Relaxed structures from a DFT study of MoO(OH)Br2 adsorbed on Si-terminated tetragonal MoSi2(112)

They can include metastable forms and reference structures, such as a clean host or a free molecule. Learned potentials proposed many of the starting structures, and made any amorphous part.

A slab (Br2HMo25O2Si60, net moment 0.9 μB), relaxed in rev-vdW-DF2 with the first 48 atoms held:
90
Lattice="12.8556 0 0 -3.222 9.6417 0 0 0 25" pbc="T T F"
Si 3.178 3.18 6
Si 9.606 3.18 6
Si -0.039 6.394 6
Si 6.389 6.394 6
Si 3.172 9.608 6
Si 9.6 9.608 6
Si 5.609 2.397 6.673
Si 12.036 2.397 6.673
Si 2.392 5.611 6.673
Si 8.82 5.611 6.673
Si -0.825 8.825 6.673
Si 5.603 8.825 6.673
Mo 1.581 1.583 7.321
Mo 8.009 1.583 7.321
Mo 4.793 4.797 7.321
Mo 11.22 4.797 7.321
Mo 1.576 8.011 7.321
Mo 8.004 8.011 7.321
Si 3.982 0.769 7.968
Si 10.41 0.769 7.968
Si 0.765 3.983 7.968
Si 7.193 3.983 7.968
Si 3.977 7.197 7.968
Si 10.404 7.197 7.968
Si 3.196 3.199 8.641
Si 9.624 3.199 8.641
Si -0.02 6.413 8.641
Si 6.407 6.413 8.641
Si 3.191 9.627 8.641
Si 9.619 9.627 8.641
Mo 5.597 2.385 9.289
Mo 12.024 2.385 9.289
Mo 2.38 5.599 9.289
Mo 8.808 5.599 9.289
Mo -0.836 8.813 9.289
Mo 5.591 8.813 9.289
Si 1.57 1.571 9.937
Si 7.997 1.571 9.937
Si 4.781 4.785 9.937
Si 11.209 4.785 9.937
Si 1.564 7.999 9.937
Si 7.992 7.999 9.937
Si 4 0.787 10.609
Si 10.428 0.787 10.609
Si 0.784 4.001 10.609
Si 7.212 4.001 10.609
Si 3.995 7.215 10.609
Si 10.423 7.215 10.609
Mo 3.19 3.198 11.259
Mo 9.614 3.187 11.273
Mo -0.033 6.398 11.262
Mo 6.393 6.406 11.287
Mo 3.189 9.603 11.279
Mo 9.617 9.612 11.255
Si 12.042 2.402 11.842
Si -0.832 8.832 11.846
Si 5.62 2.397 11.867
Si 2.38 5.613 11.859
Si 8.797 5.607 11.867
Si 5.588 8.836 11.865
Si 8.085 8.008 12.59
Si 8.032 1.544 12.745
Si 1.587 1.558 12.738
Si 4.808 4.794 12.672
Si 11.229 4.776 12.713
Si 1.566 7.988 12.691
Mo 10.477 0.793 13.141
Mo 4.027 0.799 13.156
Mo 0.799 4.015 13.166
Mo 7.236 4.017 13.189
Mo -2.412 7.231 13.18
Mo 3.988 7.249 13.262
Si 3.241 3.102 13.821
Si 9.645 3.1 13.877
Si 0.012 6.339 13.865
Si 3.166 9.589 13.901
Si 9.65 9.566 13.864
Si 6.343 6.152 14.239
Si -0.609 2.298 14.304
Si 9.102 5.452 14.332
Si 6.201 8.527 14.332
Si -0.539 8.675 14.323
Si 5.869 2.26 14.371
Si 2.611 5.32 14.445
Mo 3.973 7.248 15.717
O 5.666 5.916 15.909
O 2.953 5.608 16.047
H 5.393 4.984 16.055
Br 2.093 8.565 16.7
Br 5.645 8.969 16.728

A slab (Br2HMo25O2Si60), relaxed in rev-vdW-DF2 with the first 48 atoms held:
90
Lattice="12.8556 0 0 -3.222 9.6417 0 0 0 25" pbc="T T F"
Si 3.178 3.18 6
Si 9.606 3.18 6
Si -0.039 6.394 6
Si 6.389 6.394 6
Si 3.172 9.608 6
Si 9.6 9.608 6
Si 5.609 2.397 6.673
Si 12.036 2.397 6.673
Si 2.392 5.611 6.673
Si 8.82 5.611 6.673
Si -0.825 8.825 6.673
Si 5.603 8.825 6.673
Mo 1.581 1.583 7.321
Mo 8.009 1.583 7.321
Mo 4.793 4.797 7.321
Mo 11.22 4.797 7.321
Mo 1.576 8.011 7.321
Mo 8.004 8.011 7.321
Si 3.982 0.769 7.968
Si 10.41 0.769 7.968
Si 0.765 3.983 7.968
Si 7.193 3.983 7.968
Si 3.977 7.197 7.968
Si 10.404 7.197 7.968
Si 3.196 3.199 8.641
Si 9.624 3.199 8.641
Si -0.02 6.413 8.641
Si 6.407 6.413 8.641
Si 3.191 9.627 8.641
Si 9.619 9.627 8.641
Mo 5.597 2.385 9.289
Mo 12.024 2.385 9.289
Mo 2.38 5.599 9.289
Mo 8.808 5.599 9.289
Mo -0.836 8.813 9.289
Mo 5.591 8.813 9.289
Si 1.57 1.571 9.937
Si 7.997 1.571 9.937
Si 4.781 4.785 9.937
Si 11.209 4.785 9.937
Si 1.564 7.999 9.937
Si 7.992 7.999 9.937
Si 4 0.787 10.609
Si 10.428 0.787 10.609
Si 0.784 4.001 10.609
Si 7.212 4.001 10.609
Si 3.995 7.215 10.609
Si 10.423 7.215 10.609
Mo 3.186 3.201 11.256
Mo 9.623 3.18 11.259
Mo -0.025 6.408 11.274
Mo 6.397 6.404 11.286
Mo 3.17 9.621 11.299
Mo 9.607 9.62 11.267
Si 12.025 2.413 11.843
Si -0.831 8.836 11.841
Si 5.599 2.396 11.851
Si 2.381 5.617 11.851
Si 8.837 5.61 11.866
Si 5.629 8.779 11.89
Si 7.985 1.634 12.633
Si 4.817 4.795 12.554
Si 1.575 1.58 12.711
Si 11.22 4.79 12.731
Si 1.564 7.982 12.706
Si 8.03 8.045 12.738
Mo 4.011 0.84 13.19
Mo 10.457 0.829 13.174
Mo 0.789 4.037 13.169
Mo 7.213 3.987 13.159
Mo -2.395 7.236 13.152
Mo 3.982 7.21 13.199
Si 3.181 3.236 13.833
Si 9.6 3.19 13.865
Si 6.715 6.325 13.888
Si -0.032 6.393 13.87
Si 3.025 9.55 13.94
Si 9.647 9.58 13.88
Si -0.588 2.311 14.31
Si -0.642 8.777 14.312
Si 5.321 9.427 14.302
Si 5.604 2.518 14.445
Si 9.009 5.59 14.394
Si 2.402 5.565 14.485
O 5.38 6.897 14.779
Mo 4.828 4.89 15.08
O 5.085 2.815 16.078
H 5.78 3.073 16.735
Br 2.746 5.621 16.816
Br 6.599 5.239 17.027

A slab (Br2HMo25O2Si60), relaxed in rev-vdW-DF2 with the first 48 atoms held:
90
Lattice="12.8556 0 0 -3.222 9.6417 0 0 0 25" pbc="T T F"
Si 3.178 3.18 6
Si 9.606 3.18 6
Si -0.039 6.394 6
Si 6.389 6.394 6
Si 3.172 9.608 6
Si 9.6 9.608 6
Si 5.609 2.397 6.673
Si 12.036 2.397 6.673
Si 2.392 5.611 6.673
Si 8.82 5.611 6.673
Si -0.825 8.825 6.673
Si 5.603 8.825 6.673
Mo 1.581 1.583 7.321
Mo 8.009 1.583 7.321
Mo 4.793 4.797 7.321
Mo 11.22 4.797 7.321
Mo 1.576 8.011 7.321
Mo 8.004 8.011 7.321
Si 3.982 0.769 7.968
Si 10.41 0.769 7.968
Si 0.765 3.983 7.968
Si 7.193 3.983 7.968
Si 3.977 7.197 7.968
Si 10.404 7.197 7.968
Si 3.196 3.199 8.641
Si 9.624 3.199 8.641
Si -0.02 6.413 8.641
Si 6.407 6.413 8.641
Si 3.191 9.627 8.641
Si 9.619 9.627 8.641
Mo 5.597 2.385 9.289
Mo 12.024 2.385 9.289
Mo 2.38 5.599 9.289
Mo 8.808 5.599 9.289
Mo -0.836 8.813 9.289
Mo 5.591 8.813 9.289
Si 1.57 1.571 9.937
Si 7.997 1.571 9.937
Si 4.781 4.785 9.937
Si 11.209 4.785 9.937
Si 1.564 7.999 9.937
Si 7.992 7.999 9.937
Si 4 0.787 10.609
Si 10.428 0.787 10.609
Si 0.784 4.001 10.609
Si 7.212 4.001 10.609
Si 3.995 7.215 10.609
Si 10.423 7.215 10.609
Mo 3.191 3.195 11.274
Mo 9.615 3.187 11.265
Mo -0.018 6.418 11.303
Mo 6.403 6.396 11.258
Mo 3.185 9.616 11.262
Mo 9.61 9.62 11.26
Si 5.609 2.403 11.845
Si 12.034 2.394 11.844
Si 2.395 5.617 11.834
Si 5.609 8.828 11.844
Si 8.812 5.614 11.852
Si -0.82 8.827 11.861
Si 1.586 1.579 12.734
Si 8.013 1.573 12.715
Si 4.803 4.788 12.733
Si 11.206 4.771 12.718
Si 1.604 8.02 12.686
Si 7.998 7.995 12.748
Mo 4.015 7.217 13.143
Mo 4.016 0.799 13.151
Mo 10.446 0.806 13.177
Mo 0.801 4.024 13.162
Mo 7.229 4.015 13.177
Mo 10.432 7.225 13.158
Si 9.612 9.603 13.837
Si 3.205 3.158 13.879
Si 9.621 3.161 13.871
Si -0.081 6.325 13.885
Si 6.412 6.383 13.861
Si 3.186 9.565 13.873
Si 5.758 2.317 14.305
Si -0.704 2.411 14.317
Si 8.984 5.562 14.333
Si 5.686 8.801 14.314
Si 2.548 5.537 14.36
Si -0.816 8.909 14.417
O 2.081 5.993 16.002
Mo 0.543 7.545 16.135
H 2.82 6.351 16.547
Br 2.311 0.039 16.782
O -0.53 6.595 16.99
Br 2.454 8.666 17.349

A slab (Br2HMo25O2Si60, net moment 1 μB), relaxed in rev-vdW-DF2 with the first 48 atoms held:
90
Lattice="12.8556 0 0 -3.222 9.6417 0 0 0 25" pbc="T T F"
Si 3.178 3.18 6
Si 9.606 3.18 6
Si -0.039 6.394 6
Si 6.389 6.394 6
Si 3.172 9.608 6
Si 9.6 9.608 6
Si 5.609 2.397 6.673
Si 12.036 2.397 6.673
Si 2.392 5.611 6.673
Si 8.82 5.611 6.673
Si -0.825 8.825 6.673
Si 5.603 8.825 6.673
Mo 1.581 1.583 7.321
Mo 8.009 1.583 7.321
Mo 4.793 4.797 7.321
Mo 11.22 4.797 7.321
Mo 1.576 8.011 7.321
Mo 8.004 8.011 7.321
Si 3.982 0.769 7.968
Si 10.41 0.769 7.968
Si 0.765 3.983 7.968
Si 7.193 3.983 7.968
Si 3.977 7.197 7.968
Si 10.404 7.197 7.968
Si 3.196 3.199 8.641
Si 9.624 3.199 8.641
Si -0.02 6.413 8.641
Si 6.407 6.413 8.641
Si 3.191 9.627 8.641
Si 9.619 9.627 8.641
Mo 5.597 2.385 9.289
Mo 12.024 2.385 9.289
Mo 2.38 5.599 9.289
Mo 8.808 5.599 9.289
Mo -0.836 8.813 9.289
Mo 5.591 8.813 9.289
Si 1.57 1.571 9.937
Si 7.997 1.571 9.937
Si 4.781 4.785 9.937
Si 11.209 4.785 9.937
Si 1.564 7.999 9.937
Si 7.992 7.999 9.937
Si 4 0.787 10.609
Si 10.428 0.787 10.609
Si 0.784 4.001 10.609
Si 7.212 4.001 10.609
Si 3.995 7.215 10.609
Si 10.423 7.215 10.609
Mo 3.189 3.2 11.269
Mo 9.614 3.188 11.265
Mo -0.03 6.403 11.264
Mo 6.392 6.408 11.281
Mo 3.189 9.598 11.273
Mo 9.615 9.614 11.259
Si 12.04 2.406 11.839
Si 2.385 5.613 11.843
Si -0.831 8.836 11.848
Si 5.615 2.397 11.856
Si 8.819 5.609 11.852
Si 5.597 8.833 11.894
Si 8.047 8.014 12.648
Si 8.024 1.543 12.746
Si 1.586 1.571 12.739
Si 4.806 4.774 12.714
Si 11.226 4.777 12.725
Si 1.564 8.002 12.702
Mo 4.02 0.812 13.163
Mo 10.472 0.804 13.152
Mo 0.792 4.021 13.158
Mo 7.24 4.016 13.171
Mo -2.414 7.236 13.176
Mo 4.008 7.227 13.281
Si 9.641 3.113 13.871
Si 3.225 3.16 13.856
Si 6.465 6.339 13.868
Si 0.009 6.369 13.857
Si 3.164 9.588 13.888
Si 9.641 9.578 13.866
Si -0.618 2.317 14.3
Si 5.85 2.288 14.348
Si 9.088 5.466 14.327
Si -0.607 8.735 14.327
Si 2.531 5.456 14.408
Si 6.162 8.691 14.529
Mo 4.095 7.387 15.786
O 2.545 5.772 16.112
O 5.577 8.648 16.074
H 2.954 5.077 16.672
Br 2.376 8.822 16.832
Br 5.464 5.598 16.889

A slab (Br2HMo25O2Si60), relaxed in rev-vdW-DF2 with the first 48 atoms held:
90
Lattice="12.8556 0 0 -3.222 9.6417 0 0 0 25" pbc="T T F"
Si 3.178 3.18 6
Si 9.606 3.18 6
Si -0.039 6.394 6
Si 6.389 6.394 6
Si 3.172 9.608 6
Si 9.6 9.608 6
Si 5.609 2.397 6.673
Si 12.036 2.397 6.673
Si 2.392 5.611 6.673
Si 8.82 5.611 6.673
Si -0.825 8.825 6.673
Si 5.603 8.825 6.673
Mo 1.581 1.583 7.321
Mo 8.009 1.583 7.321
Mo 4.793 4.797 7.321
Mo 11.22 4.797 7.321
Mo 1.576 8.011 7.321
Mo 8.004 8.011 7.321
Si 3.982 0.769 7.968
Si 10.41 0.769 7.968
Si 0.765 3.983 7.968
Si 7.193 3.983 7.968
Si 3.977 7.197 7.968
Si 10.404 7.197 7.968
Si 3.196 3.199 8.641
Si 9.624 3.199 8.641
Si -0.02 6.413 8.641
Si 6.407 6.413 8.641
Si 3.191 9.627 8.641
Si 9.619 9.627 8.641
Mo 5.597 2.385 9.289
Mo 12.024 2.385 9.289
Mo 2.38 5.599 9.289
Mo 8.808 5.599 9.289
Mo -0.836 8.813 9.289
Mo 5.591 8.813 9.289
Si 1.57 1.571 9.937
Si 7.997 1.571 9.937
Si 4.781 4.785 9.937
Si 11.209 4.785 9.937
Si 1.564 7.999 9.937
Si 7.992 7.999 9.937
Si 4 0.787 10.609
Si 10.428 0.787 10.609
Si 0.784 4.001 10.609
Si 7.212 4.001 10.609
Si 3.995 7.215 10.609
Si 10.423 7.215 10.609
Mo 3.19 3.195 11.265
Mo 9.615 3.19 11.265
Mo -0.029 6.401 11.257
Mo 6.403 6.404 11.26
Mo 3.182 9.611 11.258
Mo 9.615 9.613 11.259
Si 5.605 2.407 11.849
Si 12.04 2.401 11.846
Si 8.817 5.618 11.843
Si -0.83 8.835 11.846
Si 2.397 5.622 11.863
Si 5.595 8.83 11.854
Si 1.592 1.568 12.738
Si 8.028 1.552 12.735
Si 4.794 4.777 12.732
Si 11.235 4.777 12.718
Si 1.581 7.982 12.718
Si 8.028 8.009 12.718
Mo 4.027 0.808 13.165
Mo 10.455 0.798 13.167
Mo 0.807 4.026 13.166
Mo 7.235 4.019 13.173
Mo -2.408 7.234 13.174
Mo 4.029 7.244 13.189
Si 6.435 6.348 13.836
Si 3.222 3.142 13.865
Si 9.642 3.115 13.871
Si 0.006 6.335 13.868
Si 3.201 9.548 13.861
Si 9.644 9.569 13.868
Si 5.892 2.242 14.318
Si -0.606 2.303 14.306
Si 9.081 5.474 14.305
Si -0.542 8.682 14.309
Si 2.644 5.474 14.377
Si 5.908 8.656 14.397
O 5.428 8.386 16.037
Mo 3.613 6.979 16.151
H 5.239 9.167 16.6
O 4.692 5.886 16.806
Br 1.426 5.957 17.016
Br 2.763 9.113 17.23

A slab (Br2HMo25O2Si60), relaxed in rev-vdW-DF2 with the first 48 atoms held:
90
Lattice="12.8556 0 0 -3.222 9.6417 0 0 0 25" pbc="T T F"
Si 3.178 3.18 6
Si 9.606 3.18 6
Si -0.039 6.394 6
Si 6.389 6.394 6
Si 3.172 9.608 6
Si 9.6 9.608 6
Si 5.609 2.397 6.673
Si 12.036 2.397 6.673
Si 2.392 5.611 6.673
Si 8.82 5.611 6.673
Si -0.825 8.825 6.673
Si 5.603 8.825 6.673
Mo 1.581 1.583 7.321
Mo 8.009 1.583 7.321
Mo 4.793 4.797 7.321
Mo 11.22 4.797 7.321
Mo 1.576 8.011 7.321
Mo 8.004 8.011 7.321
Si 3.982 0.769 7.968
Si 10.41 0.769 7.968
Si 0.765 3.983 7.968
Si 7.193 3.983 7.968
Si 3.977 7.197 7.968
Si 10.404 7.197 7.968
Si 3.196 3.199 8.641
Si 9.624 3.199 8.641
Si -0.02 6.413 8.641
Si 6.407 6.413 8.641
Si 3.191 9.627 8.641
Si 9.619 9.627 8.641
Mo 5.597 2.385 9.289
Mo 12.024 2.385 9.289
Mo 2.38 5.599 9.289
Mo 8.808 5.599 9.289
Mo -0.836 8.813 9.289
Mo 5.591 8.813 9.289
Si 1.57 1.571 9.937
Si 7.997 1.571 9.937
Si 4.781 4.785 9.937
Si 11.209 4.785 9.937
Si 1.564 7.999 9.937
Si 7.992 7.999 9.937
Si 4 0.787 10.609
Si 10.428 0.787 10.609
Si 0.784 4.001 10.609
Si 7.212 4.001 10.609
Si 3.995 7.215 10.609
Si 10.423 7.215 10.609
Mo -0.036 6.397 11.241
Mo 3.175 3.196 11.255
Mo 9.616 3.188 11.265
Mo 6.403 6.407 11.254
Mo 3.177 9.604 11.294
Mo 9.615 9.624 11.269
Si 12.058 2.382 11.834
Si 8.821 5.61 11.84
Si -0.831 8.844 11.834
Si 5.603 2.403 11.852
Si 2.378 5.607 11.934
Si 5.618 8.812 11.858
Si 1.575 8.006 12.565
Si 8 1.602 12.691
Si 4.785 4.808 12.677
Si 11.188 4.808 12.716
Si 1.583 1.572 12.807
Si 7.98 8.027 12.757
Mo 4.023 0.793 13.171
Mo 10.436 0.811 13.177
Mo 0.8 4.02 13.239
Mo 7.228 4.022 13.171
Mo 10.42 7.229 13.151
Mo 4.026 7.252 13.176
Si 3.202 3.203 13.839
Si 6.366 6.439 13.835
Si -0.078 6.487 13.758
Si 9.545 3.218 13.868
Si 9.587 9.624 13.866
Si 6.304 0.016 14
Si 5.566 2.547 14.336
Si 11.893 2.631 14.279
Si 8.742 5.833 14.322
Si 5.447 9.12 14.335
Si -0.793 8.83 14.384
O 3.132 6.373 14.922
Si 1.589 5.366 15.126
Mo 1.57 7.943 15.121
H 3.574 6.606 15.792
O 1.27 6.176 16.485
Br -0.345 9.009 16.704
Br 3.423 8.665 16.91
